Relaxed structures: Zr(0001) on KCl(001) (rock salt structure)

The metal film is strained to fit the substrate, and the learned potential PET-MAD placed it. DFT then relaxed the substrate's upper half and the film's two nearest planes, with the rest of the film rigid.

The interface (21 Cl, 21 K and 60 Zr atoms), relaxed in r2SCAN+rVV10:
102
Lattice="4.4089 8.8178 0 -13.2268 4.4089 0 0 0 28.6263" pbc="T T F"
Cl 0 0 5.5
K -6.612 2.204 5.518
K -2.203 2.204 5.518
Cl -8.818 4.409 5.5
Cl -4.409 4.409 5.5
Cl 0 4.409 5.5
K -11.021 6.613 5.518
K -6.612 6.613 5.518
K -2.203 6.613 5.518
K 2.206 6.613 5.518
Cl -8.818 8.818 5.5
Cl -4.409 8.818 5.5
Cl 0 8.818 5.5
K -6.612 11.022 5.518
K 0 0 8.635
Cl -6.613 2.204 8.635
Cl -2.204 2.204 8.635
K -8.818 4.409 8.635
K -4.409 4.409 8.635
K 0 4.409 8.635
Cl -11.022 6.613 8.635
Cl -6.613 6.613 8.635
Cl -2.204 6.613 8.635
Cl 2.205 6.613 8.635
K -8.818 8.818 8.635
K -4.409 8.818 8.635
K 0 8.818 8.635
Cl -6.613 11.022 8.635
Cl -8.745 4.372 11.63
Cl -4.226 4.547 11.607
Cl -8.867 13.102 11.62
K -2.137 2.208 11.755
K -6.442 2.478 11.782
K -11.026 6.289 11.757
K -6.54 6.585 11.818
K -6.561 10.999 11.827
K -1.983 6.5 11.87
K 2.183 6.659 11.859
Cl 0.209 4.207 12.169
Cl -9.049 8.677 12.159
Cl -3.974 8.872 12.243
Cl -0.001 8.959 12.191
Zr -9.551 8.558 14.806
Zr 0.392 3.903 14.861
Zr -3.307 8.979 14.851
Zr -0.065 9.234 14.875
Zr -8.002 5.808 15.348
Zr -4.645 6.053 15.329
Zr -1.213 0.855 15.408
Zr -2.834 3.426 15.415
Zr -8.204 11.36 15.359
Zr -4.959 11.662 15.36
Zr -6.153 3.044 15.533
Zr -11.208 5.545 15.536
Zr -1.504 6.363 15.547
Zr 1.766 6.619 15.519
Zr -6.467 8.767 15.529
Zr -1.001 2.711 17.716
Zr -11.121 7.519 17.686
Zr -4.559 7.929 17.723
Zr -1.446 8.355 17.718
Zr -4.319 2.267 17.779
Zr -12.767 4.341 17.835
Zr -9.333 4.669 17.822
Zr -6.207 5.104 17.773
Zr 0.226 5.51 17.838
Zr -8.061 7.606 17.776
Zr 1.662 8.541 17.776
Zr -9.615 10.231 17.782
Zr -3.319 10.759 17.791
Zr -3.076 5.209 17.878
Zr -6.474 10.695 17.851
Zr -1.257 0.747 20.438
Zr -6.254 3.099 20.438
Zr -3.02 3.393 20.438
Zr 0.213 3.687 20.438
Zr -11.25 5.45 20.438
Zr -8.017 5.744 20.438
Zr -4.784 6.038 20.438
Zr -1.551 6.332 20.438
Zr 1.683 6.626 20.438
Zr -9.781 8.39 20.438
Zr -6.547 8.684 20.438
Zr -3.314 8.977 20.438
Zr -0.081 9.271 20.438
Zr -8.311 11.329 20.438
Zr -5.078 11.623 20.438
Zr -4.588 2.315 23.007
Zr -1.355 2.609 23.007
Zr -12.818 4.373 23.007
Zr -9.585 4.667 23.007
Zr -6.351 4.96 23.007
Zr -3.118 5.254 23.007
Zr 0.115 5.548 23.007
Zr -11.348 7.312 23.007
Zr -8.115 7.606 23.007
Zr -4.882 7.9 23.007
Zr -1.649 8.194 23.007
Zr 1.585 8.488 23.007
Zr -9.879 10.251 23.007
Zr -6.645 10.545 23.007
Zr -3.412 10.839 23.007

The substrate's slab alone (21 Cl and 21 K atoms), relaxed in r2SCAN+rVV10:
42
Lattice="4.4089 8.8178 0 -13.2268 4.4089 0 0 0 28.6263" pbc="T T F"
Cl 0 0 5.5
K -6.612 2.204 5.518
K -2.203 2.204 5.518
Cl -8.818 4.409 5.5
Cl -4.409 4.409 5.5
Cl 0 4.409 5.5
K -11.021 6.613 5.518
K -6.612 6.613 5.518
K -2.203 6.613 5.518
K 2.206 6.613 5.518
Cl -8.818 8.818 5.5
Cl -4.409 8.818 5.5
Cl 0 8.818 5.5
K -6.612 11.022 5.518
K 0 0 8.635
Cl -6.613 2.204 8.635
Cl -2.204 2.204 8.635
K -8.818 4.409 8.635
K -4.409 4.409 8.635
K 0 4.409 8.635
Cl -11.022 6.613 8.635
Cl -6.613 6.613 8.635
Cl -2.204 6.613 8.635
Cl 2.205 6.613 8.635
K -8.818 8.818 8.635
K -4.409 8.818 8.635
K 0 8.818 8.635
Cl -6.613 11.022 8.635
K -2.181 2.2 11.724
K -6.58 2.268 11.726
Cl -8.791 4.401 11.722
Cl -4.362 4.43 11.719
K -11.001 6.534 11.725
K -6.577 6.623 11.73
K -2.155 6.578 11.731
K 2.216 6.63 11.738
K -6.596 10.994 11.731
Cl -8.814 13.198 11.72
Cl 0.066 4.368 11.781
Cl -8.842 8.794 11.802
Cl -4.337 8.819 11.776
Cl -0.007 8.842 11.809

The strained film alone (60 Zr atoms), relaxed in r2SCAN+rVV10:
60
Lattice="4.4089 8.8178 0 -13.2268 4.4089 0 0 0 28.6263" pbc="T T F"
Zr 0.336 3.751 15.32
Zr -4.678 6.08 15.331
Zr -9.675 8.448 15.344
Zr 0.021 9.324 15.298
Zr -8.208 11.372 15.334
Zr -4.975 11.663 15.347
Zr -1.171 0.788 15.372
Zr -6.162 3.135 15.38
Zr -2.92 3.442 15.38
Zr -11.164 5.496 15.384
Zr -7.92 5.802 15.356
Zr -1.459 6.363 15.385
Zr 1.761 6.68 15.388
Zr -6.468 8.725 15.368
Zr -3.224 9.037 15.369
Zr -4.375 2.358 17.781
Zr -1.107 2.693 17.761
Zr -12.619 4.414 17.785
Zr -9.362 4.726 17.776
Zr -6.125 5.041 17.766
Zr -2.933 5.328 17.796
Zr 0.319 5.58 17.788
Zr -11.133 7.392 17.767
Zr -7.914 7.67 17.786
Zr -4.662 7.96 17.771
Zr -1.406 8.276 17.761
Zr 1.777 8.567 17.791
Zr -9.646 10.325 17.77
Zr -6.434 10.619 17.773
Zr -3.215 10.898 17.789
Zr -1.257 0.747 20.438
Zr -6.254 3.099 20.438
Zr -3.02 3.393 20.438
Zr 0.213 3.687 20.438
Zr -11.25 5.45 20.438
Zr -8.017 5.744 20.438
Zr -4.784 6.038 20.438
Zr -1.551 6.332 20.438
Zr 1.683 6.626 20.438
Zr -9.781 8.39 20.438
Zr -6.547 8.684 20.438
Zr -3.314 8.977 20.438
Zr -0.081 9.271 20.438
Zr -8.311 11.329 20.438
Zr -5.078 11.623 20.438
Zr -4.588 2.315 23.007
Zr -1.355 2.609 23.007
Zr -12.818 4.373 23.007
Zr -9.585 4.667 23.007
Zr -6.351 4.96 23.007
Zr -3.118 5.254 23.007
Zr 0.115 5.548 23.007
Zr -11.348 7.312 23.007
Zr -8.115 7.606 23.007
Zr -4.882 7.9 23.007
Zr -1.649 8.194 23.007
Zr 1.585 8.488 23.007
Zr -9.879 10.251 23.007
Zr -6.645 10.545 23.007
Zr -3.412 10.839 23.007

The substrate's slab alone (21 Cl and 21 K atoms), relaxed in r2SCAN+rVV10:
42
Lattice="4.4089 8.8178 0 -13.2268 4.4089 0 0 0 28.6263" pbc="T T F"
Cl 0 0 5.5
K -6.612 2.204 5.518
K -2.203 2.204 5.518
Cl -8.818 4.409 5.5
Cl -4.409 4.409 5.5
Cl 0 4.409 5.5
K -11.021 6.613 5.518
K -6.612 6.613 5.518
K -2.203 6.613 5.518
K 2.206 6.613 5.518
Cl -8.818 8.818 5.5
Cl -4.409 8.818 5.5
Cl 0 8.818 5.5
K -6.612 11.022 5.518
K 0 0 8.635
Cl -6.613 2.204 8.635
Cl -2.204 2.204 8.635
K -8.818 4.409 8.635
K -4.409 4.409 8.635
K 0 4.409 8.635
Cl -11.022 6.613 8.635
Cl -6.613 6.613 8.635
Cl -2.204 6.613 8.635
Cl 2.205 6.613 8.635
K -8.818 8.818 8.635
K -4.409 8.818 8.635
K 0 8.818 8.635
Cl -6.613 11.022 8.635
K -6.614 2.204 11.749
K -2.205 2.204 11.749
K -11.023 6.613 11.749
K -6.614 6.613 11.749
K -2.205 6.613 11.749
K 2.204 6.613 11.749
K -6.613 11.022 11.749
Cl 0 0 11.773
Cl -8.818 4.409 11.773
Cl -4.409 4.409 11.773
Cl 0 4.409 11.773
Cl -8.817 8.818 11.773
Cl -4.409 8.818 11.773
Cl 0 8.818 11.773

The strained film alone (60 Zr atoms), relaxed in r2SCAN+rVV10:
60
Lattice="4.4089 8.8178 0 -13.2268 4.4089 0 0 0 28.6263" pbc="T T F"
Zr -1.108 0.757 14.082
Zr -6.105 3.108 14.082
Zr -2.872 3.402 14.082
Zr 0.361 3.696 14.082
Zr -11.102 5.459 14.082
Zr -7.868 5.753 14.082
Zr -4.635 6.047 14.082
Zr -1.402 6.341 14.082
Zr 1.831 6.635 14.082
Zr -9.632 8.399 14.082
Zr -6.399 8.693 14.082
Zr -3.166 8.987 14.082
Zr 0.068 9.28 14.082
Zr -8.162 11.338 14.082
Zr -4.929 11.632 14.082
Zr -4.341 2.363 16.504
Zr -1.108 2.657 16.504
Zr -12.571 4.421 16.504
Zr -9.338 4.715 16.504
Zr -6.105 5.009 16.504
Zr -2.872 5.303 16.504
Zr 0.362 5.597 16.504
Zr -11.102 7.36 16.504
Zr -7.868 7.654 16.504
Zr -4.635 7.948 16.504
Zr -1.402 8.242 16.504
Zr 1.831 8.536 16.504
Zr -9.632 10.299 16.504
Zr -6.399 10.593 16.504
Zr -3.166 10.887 16.504
Zr -1.171 0.752 19.166
Zr -6.168 3.104 19.166
Zr -2.934 3.398 19.166
Zr 0.299 3.691 19.166
Zr -11.164 5.455 19.166
Zr -7.931 5.749 19.166
Zr -4.698 6.043 19.166
Zr -1.465 6.337 19.166
Zr 1.768 6.631 19.166
Zr -9.695 8.394 19.166
Zr -6.462 8.688 19.166
Zr -3.228 8.982 19.166
Zr 0.005 9.276 19.166
Zr -8.225 11.334 19.166
Zr -4.992 11.627 19.166
Zr -4.502 2.32 21.735
Zr -1.269 2.614 21.735
Zr -12.732 4.377 21.735
Zr -9.499 4.671 21.735
Zr -6.266 4.965 21.735
Zr -3.032 5.259 21.735
Zr 0.201 5.553 21.735
Zr -11.262 7.317 21.735
Zr -8.029 7.611 21.735
Zr -4.796 7.904 21.735
Zr -1.563 8.198 21.735
Zr 1.671 8.492 21.735
Zr -9.793 10.256 21.735
Zr -6.56 10.55 21.735
Zr -3.326 10.844 21.735
